Relaxed structures from a DFT study of Ti(CH3CH(CH3)O)3 adsorbed on Si/Ti-terminated Ti5Si3(0001)

They can include metastable forms and reference structures, such as a clean host or a free molecule. Learned potentials proposed many of the starting structures, and made any amorphous part.

A slab (C9H21O3Si36Ti55, net moment 1.4 μB), relaxed in rev-vdW-DF2 with the first 48 atoms held:
124
Lattice="12.894 0 0 -6.447 11.1665 0 0 0 25" pbc="T T F"
Si 6.447 0.807 6
Si 2.525 1.458 6
Si 10.369 1.458 6
Ti 0 1.858 6
Ti 4.838 2.793 6
Ti 8.056 2.793 6
Si 0 4.529 6
Si 3.922 5.18 6
Si 8.972 5.18 6
Ti 6.447 5.58 6
Ti -1.609 6.515 6
Ti 1.609 6.515 6
Si 6.447 8.251 6
Si -2.525 8.902 6
Si 2.525 8.902 6
Ti 0 9.303 6
Ti -4.838 10.237 6
Ti 4.838 10.237 6
Ti 4.298 0 7.276
Ti 8.596 0 7.276
Ti -2.149 3.722 7.276
Ti 2.149 3.722 7.276
Ti -4.298 7.444 7.276
Ti 4.298 7.444 7.276
Ti 1.609 0.929 8.552
Ti 11.285 0.929 8.552
Ti 6.447 1.864 8.552
Si 3.922 2.264 8.552
Si 8.972 2.264 8.552
Si 0 2.915 8.552
Ti 4.838 4.651 8.552
Ti 8.056 4.651 8.552
Ti 0 5.586 8.552
Si -2.525 5.987 8.552
Si 2.525 5.987 8.552
Si 6.447 6.637 8.552
Ti -1.609 8.373 8.552
Ti 1.609 8.373 8.552
Ti 6.447 9.308 8.552
Si -3.922 9.709 8.552
Si 3.922 9.709 8.552
Si 0 10.36 8.552
Ti 4.298 0 9.829
Ti 8.596 0 9.829
Ti -2.149 3.722 9.829
Ti 2.149 3.722 9.829
Ti -4.298 7.444 9.829
Ti 4.298 7.444 9.829
Ti 4.891 2.813 11.037
Ti -0.008 9.236 11.002
Ti -4.882 10.268 11.038
Si 10.348 1.478 11.081
Ti -0.002 1.828 11.091
Ti 8.031 2.806 11.093
Si -0.005 4.496 11.086
Si 3.896 5.199 11.083
Si 9.001 5.189 11.085
Ti 6.448 5.562 11.074
Ti -1.58 6.526 11.089
Ti 1.591 6.52 11.069
Si 6.442 8.22 11.078
Si 2.55 8.909 11.084
Ti 4.85 10.246 11.078
Si 6.459 0.748 11.186
Si 2.557 1.491 11.166
Si -2.574 8.913 11.174
Ti 4.284 0.006 12.466
Ti 8.665 0.004 12.522
Ti 2.122 3.752 12.531
Ti 8.576 7.396 12.53
Ti 4.297 7.454 12.537
Ti 10.744 3.721 12.557
Ti 4.891 4.658 13.426
Ti 1.57 8.326 13.441
Ti 6.418 9.344 13.423
Si 0.036 10.314 13.378
Ti 11.29 0.907 13.456
Si 3.968 2.334 13.484
Ti 8.027 4.65 13.455
Ti 0.012 5.606 13.455
Si -3.991 9.697 13.479
Ti 1.722 0.958 13.746
Si 8.927 2.283 13.697
Si 0.005 2.866 13.69
Si -2.484 6.019 13.687
Si 2.518 5.995 13.675
Si 6.44 6.622 13.694
Si 3.94 9.71 13.713
Ti 6.422 1.737 13.763
Ti -1.667 8.452 13.753
Ti 4.291 -0.001 15.108
O 2.529 0.739 15.645
O 5.881 1.074 15.637
O -1.739 9.286 15.635
H 0.619 0.064 16.034
H 0.645 7.927 15.985
H 0.871 9.7 16.228
H 6.486 2.933 16.295
C 1.521 0.352 16.622
C 6.198 1.96 16.747
H -1.538 6.82 16.701
C 0.439 8.784 16.659
H -4.252 9.464 16.739
H 8.228 1.217 16.801
H 0.899 2.41 16.842
C -1.064 8.92 16.871
H 4.141 2.582 17.025
C -1.691 7.646 17.415
C -4.465 10.308 17.413
C 7.39 1.386 17.494
C 1.18 1.559 17.479
C 4.972 2.171 17.617
H -2.772 7.769 17.568
H 0.939 8.579 17.618
H -1.247 9.75 17.583
H 7.123 0.429 17.969
H -3.557 10.545 17.993
H 4.651 1.219 18.072
H 0.33 1.321 18.137
H 2.036 1.85 18.106
H -5.248 9.997 18.12
H 7.719 2.084 18.277
H 5.201 2.875 18.431
H -1.227 7.375 18.375

A slab (C9H21O3Si36Ti55, net moment 1.4 μB), relaxed in rev-vdW-DF2 with the first 48 atoms held:
124
Lattice="12.894 0 0 -6.447 11.1665 0 0 0 25" pbc="T T F"
Si 6.447 0.807 6
Si 2.525 1.458 6
Si 10.369 1.458 6
Ti 0 1.858 6
Ti 4.838 2.793 6
Ti 8.056 2.793 6
Si 0 4.529 6
Si 3.922 5.18 6
Si 8.972 5.18 6
Ti 6.447 5.58 6
Ti -1.609 6.515 6
Ti 1.609 6.515 6
Si 6.447 8.251 6
Si -2.525 8.902 6
Si 2.525 8.902 6
Ti 0 9.303 6
Ti -4.838 10.237 6
Ti 4.838 10.237 6
Ti 4.298 0 7.276
Ti 8.596 0 7.276
Ti -2.149 3.722 7.276
Ti 2.149 3.722 7.276
Ti -4.298 7.444 7.276
Ti 4.298 7.444 7.276
Ti 1.609 0.929 8.552
Ti 11.285 0.929 8.552
Ti 6.447 1.864 8.552
Si 3.922 2.264 8.552
Si 8.972 2.264 8.552
Si 0 2.915 8.552
Ti 4.838 4.651 8.552
Ti 8.056 4.651 8.552
Ti 0 5.586 8.552
Si -2.525 5.987 8.552
Si 2.525 5.987 8.552
Si 6.447 6.637 8.552
Ti -1.609 8.373 8.552
Ti 1.609 8.373 8.552
Ti 6.447 9.308 8.552
Si -3.922 9.709 8.552
Si 3.922 9.709 8.552
Si 0 10.36 8.552
Ti 4.298 0 9.829
Ti 8.596 0 9.829
Ti -2.149 3.722 9.829
Ti 2.149 3.722 9.829
Ti -4.298 7.444 9.829
Ti 4.298 7.444 9.829
Ti 6.455 5.52 11.033
Ti -1.561 6.552 11.033
Ti -4.895 10.262 11.032
Si 6.451 0.772 11.088
Si 2.545 1.476 11.08
Si 10.337 1.472 11.088
Ti -0.005 1.845 11.077
Ti 4.852 2.796 11.077
Ti 8.028 2.805 11.086
Si 0.006 4.503 11.079
Si 3.896 5.188 11.081
Ti 1.6 6.527 11.076
Si 2.553 8.923 11.088
Ti 0.003 9.271 11.086
Ti 4.862 10.256 11.086
Si 9.019 5.194 11.166
Si 6.436 8.204 11.166
Si -2.561 8.936 11.166
Ti 4.316 0.033 12.528
Ti -2.128 3.69 12.527
Ti 2.148 3.722 12.536
Ti -4.298 7.444 12.469
Ti 4.26 7.445 12.528
Ti 8.596 -0.001 12.552
Ti 1.558 0.939 13.431
Ti 4.852 4.604 13.432
Ti 0.033 5.626 13.431
Ti 11.3 0.94 13.461
Ti 6.43 1.871 13.461
Si -2.437 6.004 13.474
Si 6.418 6.552 13.473
Ti 1.612 8.354 13.461
Si -3.982 9.777 13.473
Si 3.93 2.272 13.693
Si 8.929 2.292 13.672
Si 0.003 2.906 13.696
Ti 8.14 4.741 13.75
Si 2.516 5.988 13.692
Ti -1.73 8.402 13.75
Si 3.968 9.733 13.675
Si -0.002 10.308 13.673
Ti 6.483 9.19 13.751
Ti -4.298 7.443 15.133
O 8.502 5.51 15.635
O -2.578 8.331 15.634
O 6.968 8.49 15.635
H 9.915 4.052 16.004
H 4.997 7.998 16.003
H -2.022 10.284 16.003
C 9.245 4.698 16.601
C 5.893 8.253 16.601
C -2.246 9.38 16.6
H 7.634 3.254 16.675
H -0.189 8.708 16.674
H 5.451 10.372 16.677
H -2.08 6.161 16.909
H 6.373 6.163 16.907
H -4.298 10.007 16.909
C 8.26 3.832 17.37
C -1.004 8.961 17.369
C 5.637 9.539 17.372
C -2.801 5.579 17.5
C 6.23 7.077 17.498
C -3.433 9.674 17.499
H 8.81 3.124 18.009
H 7.609 4.446 18.011
H -1.209 8.091 18.01
H 4.748 9.418 18.009
H -0.665 9.791 18.008
H 6.494 9.794 18.013
H -3.431 6.27 18.084
H 7.143 7.276 18.084
H -3.716 8.783 18.084
H -2.239 4.951 18.207
H 5.405 6.905 18.206
H -3.171 10.474 18.207

A slab (C9H21O3Si36Ti55, net moment 1.3 μB), relaxed in rev-vdW-DF2 with the first 48 atoms held:
124
Lattice="12.894 0 0 -6.447 11.1665 0 0 0 25" pbc="T T F"
Si 6.447 0.807 6
Si 2.525 1.458 6
Si 10.369 1.458 6
Ti 0 1.858 6
Ti 4.838 2.793 6
Ti 8.056 2.793 6
Si 0 4.529 6
Si 3.922 5.18 6
Si 8.972 5.18 6
Ti 6.447 5.58 6
Ti -1.609 6.515 6
Ti 1.609 6.515 6
Si 6.447 8.251 6
Si -2.525 8.902 6
Si 2.525 8.902 6
Ti 0 9.303 6
Ti -4.838 10.237 6
Ti 4.838 10.237 6
Ti 4.298 0 7.276
Ti 8.596 0 7.276
Ti -2.149 3.722 7.276
Ti 2.149 3.722 7.276
Ti -4.298 7.444 7.276
Ti 4.298 7.444 7.276
Ti 1.609 0.929 8.552
Ti 11.285 0.929 8.552
Ti 6.447 1.864 8.552
Si 3.922 2.264 8.552
Si 8.972 2.264 8.552
Si 0 2.915 8.552
Ti 4.838 4.651 8.552
Ti 8.056 4.651 8.552
Ti 0 5.586 8.552
Si -2.525 5.987 8.552
Si 2.525 5.987 8.552
Si 6.447 6.637 8.552
Ti -1.609 8.373 8.552
Ti 1.609 8.373 8.552
Ti 6.447 9.308 8.552
Si -3.922 9.709 8.552
Si 3.922 9.709 8.552
Si 0 10.36 8.552
Ti 4.298 0 9.829
Ti 8.596 0 9.829
Ti -2.149 3.722 9.829
Ti 2.149 3.722 9.829
Ti -4.298 7.444 9.829
Ti 4.298 7.444 9.829
Ti 4.898 2.82 11.017
Ti -0.007 9.245 11.04
Ti -4.886 10.279 11.033
Si 10.344 1.476 11.086
Ti 0 1.827 11.092
Ti 8.035 2.812 11.091
Si -0.005 4.497 11.084
Si 3.902 5.2 11.078
Si 9.007 5.194 11.092
Ti 6.453 5.567 11.077
Ti -1.581 6.529 11.081
Ti 1.595 6.521 11.076
Si 6.442 8.225 11.078
Si 2.552 8.912 11.082
Ti 4.849 10.248 11.074
Si 6.46 0.761 11.166
Si 2.567 1.495 11.184
Si -2.572 8.916 11.165
Ti 8.636 0.004 12.532
Ti 2.121 3.768 12.522
Ti 4.302 7.443 12.535
Ti 8.573 7.414 12.528
Ti -2.141 11.161 12.47
Ti 10.751 3.71 12.556
Si 3.969 2.332 13.431
Ti 4.889 4.658 13.425
Ti 1.599 8.328 13.434
Ti 6.417 9.353 13.428
Ti 11.291 0.907 13.461
Ti 8.044 4.662 13.465
Ti 0.02 5.599 13.456
Si -4.006 9.727 13.466
Si 0.036 10.278 13.488
Ti 6.402 1.757 13.749
Si 8.921 2.288 13.69
Si 0.011 2.861 13.691
Si -2.483 6.006 13.661
Si 2.521 5.997 13.695
Si 6.445 6.626 13.7
Ti -1.682 8.448 13.734
Si 3.935 9.71 13.691
Ti 1.742 0.971 13.795
Ti -2.136 11.12 15.125
O 5.835 1.127 15.637
O -2.034 9.2 15.631
O 2.605 0.839 15.658
H -3.374 7.674 15.994
H 2.157 3.517 16.099
H 7.794 0.868 16.229
H 3.846 3.095 16.482
C -2.744 8.357 16.594
C 6.815 1.039 16.714
H 0.286 1.844 16.653
H -1.069 6.99 16.685
C 2.803 2.992 16.819
H 7.034 3.191 16.75
C 2.404 1.529 16.928
H -4.373 9.752 16.871
H 0.05 10.085 17.042
H 0.684 0.289 17.431
C 0.96 1.351 17.372
C -1.722 7.547 17.375
C 6.835 2.367 17.452
C -3.646 9.197 17.479
C 0.05 11.024 17.614
H 3.07 1.025 17.656
H 2.703 3.477 17.803
H 5.868 2.551 17.946
H -2.237 6.822 18.023
H -1.099 8.199 18.006
H -3.058 9.904 18.087
H -0.935 11.155 18.096
H 7.625 2.362 18.218
H -4.203 8.543 18.166
H 0.814 1.808 18.363
H 0.805 10.943 18.41

A slab (C9H21O3Si36Ti55, net moment 1.1 μB), relaxed in rev-vdW-DF2 with the first 48 atoms held:
124
Lattice="12.894 0 0 -6.447 11.1665 0 0 0 25" pbc="T T F"
Si 6.447 0.807 6
Si 2.525 1.458 6
Si 10.369 1.458 6
Ti 0 1.858 6
Ti 4.838 2.793 6
Ti 8.056 2.793 6
Si 0 4.529 6
Si 3.922 5.18 6
Si 8.972 5.18 6
Ti 6.447 5.58 6
Ti -1.609 6.515 6
Ti 1.609 6.515 6
Si 6.447 8.251 6
Si -2.525 8.902 6
Si 2.525 8.902 6
Ti 0 9.303 6
Ti -4.838 10.237 6
Ti 4.838 10.237 6
Ti 4.298 0 7.276
Ti 8.596 0 7.276
Ti -2.149 3.722 7.276
Ti 2.149 3.722 7.276
Ti -4.298 7.444 7.276
Ti 4.298 7.444 7.276
Ti 1.609 0.929 8.552
Ti 11.285 0.929 8.552
Ti 6.447 1.864 8.552
Si 3.922 2.264 8.552
Si 8.972 2.264 8.552
Si 0 2.915 8.552
Ti 4.838 4.651 8.552
Ti 8.056 4.651 8.552
Ti 0 5.586 8.552
Si -2.525 5.987 8.552
Si 2.525 5.987 8.552
Si 6.447 6.637 8.552
Ti -1.609 8.373 8.552
Ti 1.609 8.373 8.552
Ti 6.447 9.308 8.552
Si -3.922 9.709 8.552
Si 3.922 9.709 8.552
Si 0 10.36 8.552
Ti 4.298 0 9.829
Ti 8.596 0 9.829
Ti -2.149 3.722 9.829
Ti 2.149 3.722 9.829
Ti -4.298 7.444 9.829
Ti 4.298 7.444 9.829
Ti 0.008 1.802 11.038
Ti 4.887 2.833 11.013
Ti 1.554 6.54 11.021
Si 6.452 0.778 11.083
Si 10.339 1.47 11.079
Ti 8.042 2.805 11.071
Si 8.998 5.201 11.088
Ti 6.45 5.552 11.095
Ti -1.584 6.535 11.085
Si 6.455 8.225 11.081
Si -2.554 8.912 11.083
Si 2.549 8.921 11.084
Ti -0.001 9.286 11.074
Ti 4.852 10.246 11.075
Ti -4.861 10.254 11.093
Si 2.579 1.475 11.182
Si -0.014 4.484 11.168
Si 3.882 5.22 11.182
Ti 2.137 3.723 12.467
Ti 10.702 3.723 12.53
Ti 4.342 7.494 12.528
Ti -2.124 11.111 12.526
Ti 2.147 11.163 12.538
Ti 8.592 7.446 12.558
Ti 11.301 0.885 13.424
Ti 6.471 1.919 13.432
Si 3.983 2.26 13.41
Si 2.512 6.045 13.424
Ti 1.556 8.368 13.436
Si -0.039 2.845 13.485
Ti 8.047 4.629 13.458
Ti -1.579 8.372 13.454
Ti 6.433 9.327 13.454
Si 8.958 2.265 13.685
Si -2.473 6.004 13.675
Si 6.443 6.583 13.71
Si -3.959 9.735 13.695
Si 3.933 9.723 13.701
Si 0.007 10.348 13.697
Ti 1.702 1.01 13.762
Ti 4.736 4.674 13.75
Ti 0.043 5.49 13.755
Ti 2.167 3.72 15.111
O 3.968 4.402 15.646
O 0.698 4.956 15.642
O 1.967 1.821 15.653
H 6.181 2.78 15.96
H 0.569 0.37 16.091
H 0.715 7.669 16.147
H 2.309 6.929 16.501
H -1.428 6.351 16.599
C 1.204 1.091 16.654
H 4.715 2.019 16.664
H -0.371 2.574 16.736
C 5.455 2.823 16.794
C 4.783 4.19 16.832
H 5.557 4.978 16.802
C 1.267 7.012 16.846
C 0.593 5.648 16.918
H -3.629 10.841 16.901
C -0.87 5.735 17.323
C 0.292 2.027 17.424
H -1.333 4.739 17.35
C 2.175 0.314 17.525
H 6.015 2.65 17.726
H 1.13 5.022 17.654
H 1.258 7.49 17.838
H 0.879 2.753 18.012
H 2.813 1 18.104
H -0.334 1.454 18.125
H 3.142 3.601 18.125
C 3.925 4.376 18.074
H 3.451 5.368 18.076
H -4.823 10.839 18.229
H -0.957 6.193 18.32
H 4.543 4.288 18.979

A slab (Si36Ti54, net moment 1.9 μB), relaxed in rev-vdW-DF2 with the first 48 atoms held:
90
Lattice="12.894 0 0 -6.447 11.1665 0 0 0 20" pbc="T T F"
Si 6.447 0.807 6
Si 2.525 1.458 6
Si 10.369 1.458 6
Ti 0 1.858 6
Ti 4.838 2.793 6
Ti 8.056 2.793 6
Si 0 4.529 6
Si 3.922 5.18 6
Si 8.972 5.18 6
Ti 6.447 5.58 6
Ti -1.609 6.515 6
Ti 1.609 6.515 6
Si 6.447 8.251 6
Si -2.525 8.902 6
Si 2.525 8.902 6
Ti 0 9.303 6
Ti -4.838 10.237 6
Ti 4.838 10.237 6
Ti 4.298 0 7.276
Ti 8.596 0 7.276
Ti -2.149 3.722 7.276
Ti 2.149 3.722 7.276
Ti -4.298 7.444 7.276
Ti 4.298 7.444 7.276
Ti 1.609 0.929 8.552
Ti 11.285 0.929 8.552
Ti 6.447 1.864 8.552
Si 3.922 2.264 8.552
Si 8.972 2.264 8.552
Si 0 2.915 8.552
Ti 4.838 4.651 8.552
Ti 8.056 4.651 8.552
Ti 0 5.586 8.552
Si -2.525 5.987 8.552
Si 2.525 5.987 8.552
Si 6.447 6.637 8.552
Ti -1.609 8.373 8.552
Ti 1.609 8.373 8.552
Ti 6.447 9.308 8.552
Si -3.922 9.709 8.552
Si 3.922 9.709 8.552
Si 0 10.36 8.552
Ti 4.298 0 9.829
Ti 8.596 0 9.829
Ti -2.149 3.722 9.829
Ti 2.149 3.722 9.829
Ti -4.298 7.444 9.829
Ti 4.298 7.444 9.829
Si 6.447 0.771 11.093
Si 2.555 1.474 11.092
Si 10.338 1.475 11.093
Ti 0 1.825 11.081
Ti 4.866 2.809 11.081
Ti 8.028 2.81 11.081
Si 0 4.494 11.094
Si 3.891 5.197 11.094
Si 9.002 5.197 11.094
Ti 6.447 5.548 11.081
Ti -1.581 6.531 11.082
Ti 1.581 6.531 11.081
Si 6.447 8.216 11.093
Si -2.555 8.92 11.093
Si 2.555 8.919 11.093
Ti 0 9.27 11.082
Ti -4.866 10.254 11.082
Ti 4.866 10.254 11.081
Ti 4.298 0 12.54
Ti -2.148 3.722 12.539
Ti 2.15 3.72 12.54
Ti -4.297 7.444 12.539
Ti 4.299 7.445 12.539
Ti 2.149 11.165 12.54
Ti 1.627 0.938 13.47
Ti 11.268 0.938 13.469
Ti 6.448 1.842 13.47
Ti 4.822 4.66 13.471
Ti 8.076 4.66 13.472
Ti 0.002 5.565 13.47
Ti -1.625 8.381 13.471
Ti 1.628 8.382 13.471
Ti 6.449 9.285 13.471
Si 3.959 2.284 13.673
Si 8.937 2.283 13.671
Si 0.001 2.873 13.673
Si -2.489 6.006 13.674
Si 2.491 6.005 13.671
Si 6.448 6.595 13.673
Si -3.956 9.729 13.674
Si 3.959 9.729 13.673
Si 0.001 10.317 13.673
